Relaxed point defects in UZr2C3 (P-3m1)

Each is one defect in a periodic cell, named by the atoms that it adds and removes. Nearby atoms may have rearranged, and its site needn't be the most stable one. Unless it was free, the lattice is the bulk crystal's, which may come from another functional.

One C vacancy (C47U16Zr32, net moment 0.2 μB), relaxed in r2SCAN:
95
Lattice="0 -11.7495 0.0001 6.788 -5.8747 -8.3963 0 23.4988 16.7924" pbc="T T T"
U 6.787 -11.752 -8.395
C 6.787 -9.783 -6.96
Zr 5.086 -10.761 -5.508
Zr 5.02 -4.939 -5.462
C 5.089 -8.811 -4.193
C 3.405 -5.871 -4.193
C 5.096 -2.944 -4.208
Zr 3.387 -9.798 -2.888
Zr 5.09 -6.873 -2.871
Zr 3.381 -3.909 -2.873
Zr 5.08 -0.976 -2.877
C 1.684 -10.77 -1.472
C 3.336 -7.871 -1.391
C 6.787 -7.835 -1.432
C 1.688 -4.888 -1.433
C 5.086 -4.902 -1.423
C 3.391 -1.955 -1.441
C 6.787 -1.962 -1.434
C 5.087 0.976 -1.437
U 1.623 -8.85 -0.03
U 3.374 -5.883 0.004
U 1.694 -2.915 0.007
U 5.091 -2.936 -0.005
U 3.383 0.01 0.006
U 6.786 -0.001 0
U 5.078 2.93 0.007
U 6.786 5.865 -0.004
C 1.685 -6.874 1.435
C 3.386 -3.92 1.436
C 1.691 -0.962 1.435
C 5.09 -0.976 1.434
C 3.362 1.952 1.433
C 5.082 4.887 1.43
C 6.787 7.829 1.422
Zr 1.703 -4.886 2.887
Zr 3.398 -1.968 2.89
Zr 0.001 -1.948 2.889
Zr 1.769 0.934 2.932
Zr 5.1 0.984 2.89
Zr 3.38 3.91 2.884
Zr 0.002 4 2.929
Zr 5.085 6.85 2.876
C 1.7 -2.937 4.203
C 0.001 -0.001 4.197
C 3.384 0.004 4.202
C 1.69 2.931 4.188
C 5.094 2.938 4.201
C 0 5.862 4.196
C 3.395 5.876 4.195
C 5.09 8.814 4.183
Zr 0.001 -3.918 5.514
Zr 1.7 -0.997 5.526
Zr 0.002 1.957 5.499
Zr 3.406 1.964 5.522
Zr 6.786 1.964 5.512
Zr 1.709 4.899 5.52
Zr 5.09 4.906 5.504
Zr 3.402 7.826 5.507
Zr 5.1 10.769 5.508
C 5.103 6.863 6.923
C 1.707 0.975 6.972
C 3.394 3.926 6.955
C 6.779 3.987 7.004
C 1.705 6.852 6.96
C 3.453 9.766 7
C 5.1 12.736 6.962
U 1.703 2.936 8.393
U 3.402 5.878 8.403
U 1.714 8.8 8.405
U 5.159 8.772 8.362
U 3.408 11.736 8.4
U 5.098 14.701 8.404
C 1.699 4.901 9.831
C -0.001 7.831 9.835
C 3.417 7.828 9.835
C 5.112 10.744 9.828
C 1.707 10.764 9.826
C 3.4 13.708 9.832
C 5.109 16.673 9.824
Zr 1.687 6.858 11.286
Zr -0.001 9.791 11.285
Zr 3.409 9.782 11.28
Zr 1.702 12.725 11.273
Zr 0 15.674 11.275
Zr 3.391 15.656 11.287
C 0 5.881 12.597
C 1.693 8.814 12.599
C 0 11.747 12.577
C 3.394 11.749 12.591
C 1.697 14.69 12.579
Zr 1.697 10.78 13.899
Zr 0 13.711 13.862
Zr 1.686 16.642 13.906
C 0.003 15.658 15.32
U 0.005 11.83 16.761
